Relaxed point defects in MoW2N3 (P4/mmm)

Each is one defect in a periodic cell, named by the atoms that it adds and removes. Nearby atoms may have rearranged, and its site needn't be the most stable one. Unless it was free, the lattice is the bulk crystal's, which may come from another functional.

Cu in place of one W atom (CuMo12N36W23), relaxed in r2SCAN:
72
Lattice="-4.109 -4.109 8.1546 -4.109 -8.218 -4.0773 8.218 -4.109 -4.0773" pbc="T T T"
W 2.124 -12.374 -6.115
W 0.051 -10.278 -6.121
Cu 4.109 -10.272 -6.116
N 2.081 -12.326 -4.079
N 0.007 -10.268 -4.09
N 4.106 -10.27 -4.051
N -2.07 -8.224 -4.077
N 2.07 -8.212 -4.077
Mo 2.052 -6.169 -4.07
Mo 6.163 -6.163 -4.077
N 4.108 -6.138 -4.072
Mo 2.119 -10.269 -4.049
N 0.004 -12.319 -2.061
W 0.004 -10.243 -2.068
W -2.032 -12.343 -2.034
W 2.054 -12.327 -2.039
N -4.106 -8.266 -2.042
W -2.112 -8.26 -2.042
N -0.011 -8.208 -2.047
W 2.047 -8.214 -2.046
N 4.105 -8.207 -2.021
W -0.051 -6.158 -2.033
W 4.118 -6.13 -2.037
N -0.011 -4.117 -2.041
W 2.054 -4.109 -2.039
N 4.12 -4.101 -2.036
Mo -1.976 -14.378 -0.03
N 0.003 -14.384 -0.026
N -2.03 -12.325 0.002
N 2.028 -12.328 0.001
Mo -6.133 -10.265 -0.007
N -4.104 -10.297 0.011
Mo -2.054 -10.272 0
Mo 2.024 -10.28 0.007
N -0.005 -10.248 -0.011
N -2.079 -8.22 -0.002
N 2.045 -8.214 -0.004
Mo -2.133 -6.166 0.03
N -0.012 -6.163 -0.003
Mo 2.034 -6.163 -0.009
N 4.114 -6.159 -0.013
N -2.079 -4.109 -0.001
N 2.056 -4.107 -0.004
N 0.001 -2.08 -0.005
Mo 2.057 -2.049 -0.007
W -6.156 -12.331 2.046
N -4.098 -12.337 2.047
W -1.997 -12.285 2.042
N -0.003 -12.279 2.042
W 1.985 -12.28 2.037
W -0.004 -10.216 2.044
W -2.077 -8.201 2.034
N -0.003 -8.198 2.04
W 2.071 -8.206 2.043
N 4.113 -8.229 2.021
W 0 -6.163 2.039
W 4.113 -6.17 1.987
W -2.071 -4.121 2.035
N 0.003 -4.129 2.038
W 0.004 -2.111 2.033
W -4.113 -10.302 2.068
N -4.113 -8.226 2.061
W -4.113 -6.157 2.09
Mo -6.227 -10.276 4.049
N -4.116 -10.277 4.09
N -2.056 -8.22 4.081
N 2.079 -8.218 4.079
N -4.114 -6.168 4.091
Mo -2.034 -6.163 4.086
N 0.012 -6.164 4.081
N -2.045 -4.113 4.081
W -4.118 -6.197 6.114

Cu in place of one Mo atom (CuMo11N36W24), relaxed in r2SCAN:
72
Lattice="-4.109 -4.109 8.1546 -4.109 -8.218 -4.0773 8.218 -4.109 -4.0773" pbc="T T T"
W 4.077 -10.276 -6.173
W 2.064 -12.328 -6.111
W -0.01 -10.266 -6.089
N 2.062 -12.337 -4.067
N 0.008 -10.293 -4.072
Mo 2.087 -10.307 -4.08
N 4.12 -10.276 -4.085
N -2.058 -8.247 -4.075
N 2.076 -8.224 -4.08
Mo 2.115 -6.157 -4.078
N 4.124 -6.168 -4.08
Mo 6.161 -6.202 -4.083
W -2.057 -8.251 -2.095
N -4.111 -8.223 -2.052
N 0 -8.22 -2.06
W 2.048 -8.202 -2.062
W 0.034 -6.166 -2.105
N 0.001 -4.108 -2.059
W 2.049 -4.121 -2.058
W -0.034 -14.379 -1.973
W -2.048 -12.343 -2.015
N 0 -12.325 -2.018
W 2.057 -12.294 -1.982
W -4.114 -10.267 -2.032
W 0 -10.272 -2.039
N 4.112 -8.22 -2.039
W 4.12 -6.164 -2.014
N 4.113 -4.111 -2.03
Mo -2.051 -6.158 -0.051
N -0.027 -14.383 0.003
N -2.076 -12.321 0.003
N 2.058 -12.298 -0.002
N -4.12 -10.269 0.007
N -0.008 -10.252 -0.005
Mo -2.087 -10.238 0.003
Mo 2.062 -10.216 -0.003
N -2.062 -8.208 -0.01
N 2.056 -8.204 -0.002
N -0.001 -6.162 -0.013
Mo 2.054 -6.163 0
N 4.11 -6.165 0.013
N -2.057 -4.115 -0.009
N 2.053 -4.123 0.002
N -0.005 -2.076 0.001
Mo 2.047 -2.111 0.003
Mo -6.167 -10.278 0.051
W -2.054 -12.327 2.039
N -0.002 -12.328 2.016
W 2.052 -12.291 1.973
W 0.01 -10.279 2.011
W -2.064 -8.217 2.034
N -0.004 -8.216 2.03
W -4.104 -6.169 2.032
W -0.011 -6.163 2.014
W -2.054 -4.109 2.039
N -0.003 -4.107 2.039
W -6.161 -12.363 2.104
N -4.107 -12.326 2.062
W -4.077 -10.269 2.095
N -4.106 -8.213 2.052
W 2.06 -8.206 2.058
N 4.108 -8.219 2.059
Cu -6.163 -10.272 4.077
N -4.082 -10.271 4.074
N -2.036 -8.208 4.074
N 2.036 -8.228 4.081
N -0.015 -6.159 4.08
Mo 1.994 -6.17 4.078
N -4.104 -6.142 4.076
Mo -2.052 -6.125 4.083
N -2.052 -4.103 4.087
W -4.109 -6.163 6.116

Cu in place of one N atom (CuMo12N35W24), relaxed in r2SCAN:
72
Lattice="-4.109 -4.109 8.1546 -4.109 -8.218 -4.0773 8.218 -4.109 -4.0773" pbc="T T T"
W 2.055 -12.308 -6.109
W 0.018 -10.296 -6.078
W 4.113 -10.351 -5.941
N 2.056 -12.342 -4.074
N -0.012 -10.285 -4.066
Mo 2.013 -10.28 -4.081
N -2.058 -8.23 -4.077
N 2.057 -8.228 -4.076
Mo 2.098 -6.171 -4.073
N 4.13 -6.173 -4.092
Mo 6.173 -6.184 -4.071
N 4.105 -10.274 -4.02
W 4.104 -6.177 -2.082
W 2.068 -12.37 -2.046
N 0.002 -12.342 -2.043
W -0.001 -10.269 -2.022
N -4.105 -8.232 -2.043
W -2.048 -8.21 -2.031
N 0.005 -8.229 -2.035
W 2.07 -8.238 -2.039
N 4.113 -8.23 -2.039
W -0.014 -6.183 -2.03
W -2.036 -4.146 -2.024
N 0.003 -4.121 -2.036
W 2.055 -4.11 -2.044
N 4.112 -4.127 -2.035
N 4.121 -6.163 -0.055
Cu 0.004 -13.176 0.002
N -2.049 -12.342 0.001
N 2.056 -12.341 0.003
Mo -6.113 -10.296 0.01
N -4.092 -10.283 -0.012
Mo -2.036 -10.271 -0.003
N 0.007 -10.283 0.003
Mo 2.054 -10.27 -0.008
N -2.047 -8.229 0.004
N 2.054 -8.228 0
Mo -2.031 -6.182 -0.009
N 0.004 -6.175 0.002
Mo 2.038 -6.175 0.009
N -2.048 -4.121 0.002
N 2.054 -4.121 -0.001
N 0 -2.056 0
Mo 2.041 -2.077 0.008
W 4.113 -6.242 1.864
W -6.155 -12.307 2.035
N -4.104 -12.342 2.037
N 0.006 -12.341 2.046
W -4.116 -10.282 2.004
W -0.009 -10.272 2.034
N -4.106 -8.228 2.042
W -2.053 -8.237 2.049
N 0.003 -8.229 2.038
W 2.05 -8.202 2.033
N 4.111 -8.232 2.045
W 0.017 -6.174 2.033
W -2.059 -4.108 2.038
N 0.002 -4.122 2.037
W 2.048 -4.136 2.028
W 0.012 -2.079 2.018
W -2.06 -12.371 2.051
W -4.1 -6.175 2.083
Mo -5.999 -10.349 4.076
N -4.052 -10.276 4.073
N -2.052 -8.23 4.079
N 2.066 -8.23 4.078
N -4.122 -6.173 4.097
Mo -2.093 -6.177 4.073
N -0.051 -6.166 4.085
Mo 1.895 -6.238 4.081
N -2.047 -4.126 4.077
W -4.097 -6.181 6.13
